Computed properties of Sc2SeTe (P63/mmc)

This crystal was modelled from Sc2SeS (P63/mmc; itself a constructed crystal) by replacing S by Te.

Our DFT code relaxed the cell in r2SCAN, with our DFT code's soft PAW datasets, plane waves to 500 eV, Gaussian smearing of 0.1 eV. A copy was also relaxed with the hybrid HSE06 (our DFT code) and PBEsol (our DFT code).

Computing times, on virtual CPUs of a shared AMD EPYC server
Method | k-points | One run
r2SCAN (our DFT code) | 11×11×3 | 45 s on 1 CPU
PBEsol (our DFT code) | 11×11×3 | 24 s on 1 CPU
r2SCAN+rVV10 (VASP) | 11×11×3 | not given
r2SCAN-L (VASP) | 11×11×3 | not given
HSE06 (our DFT code) | 9×9×3 | 44 s on 8 CPUs
One run is the wall time to compute the 8-atom cell from scratch, at fixed geometry with those k-points, plus any analysis of its bands, orbitals and charges, which differs between methods.

The resistivity is only the part that phonons cause in a perfect, ordered crystal, by the Boltzmann equation with harmonic phonons and no thermal expansion. In tests, half of 74 compounds measured 1.1 to 2 times r2SCAN's value, or 1.2 to 2.1 times PBEsol's, in part from their defects. A quarter measured more, carbides often several times as much, and a few about a third less than was computed. The mean over directions is the inverse of the mean conductivity, and is near a polycrystal's value. HSE06 tends to make a metal's bands too wide and its moments too large, so a GGA is often nearer to measurement.

The crystal is hexagonal (P63/mmc). Its primitive cell in extended XYZ format, in Å:
8
Lattice="3.9621 0 0 -1.981 3.4313 0 0 0 13.6086" pbc="T T T"
Te 0 0 0
Te 0 0 6.804
Sc 0 2.288 8.614
Sc 1.981 1.144 4.995
Sc 1.981 1.144 1.809
Sc 0 2.288 11.799
Se 0 2.288 3.402
Se 1.981 1.144 10.206

At 0 K, r2SCAN finds no imaginary vibration in a supercell of 256 atoms, though the machine-learned potential MACE-MPA-0 finds a vibration that is very soft or unstable.

Formation energy (eV/atom): r2SCAN gives −1.532, HSE06 gives −1.481, PBEsol gives −1.400
Volume per atom (Å³): r2SCAN gives 23.13, HSE06 gives 22.89, PBEsol gives 22.15
Resistivity from phonons at 300 K (mean over directions), in μΩ cm: r2SCAN gives 39.1, PBEsol gives 39.5
Bulk modulus (GPa): PBEsol gives 79

It has no band gap in r2SCAN, and the states at the Fermi level are mainly Sc d. It has none in HSE06 either.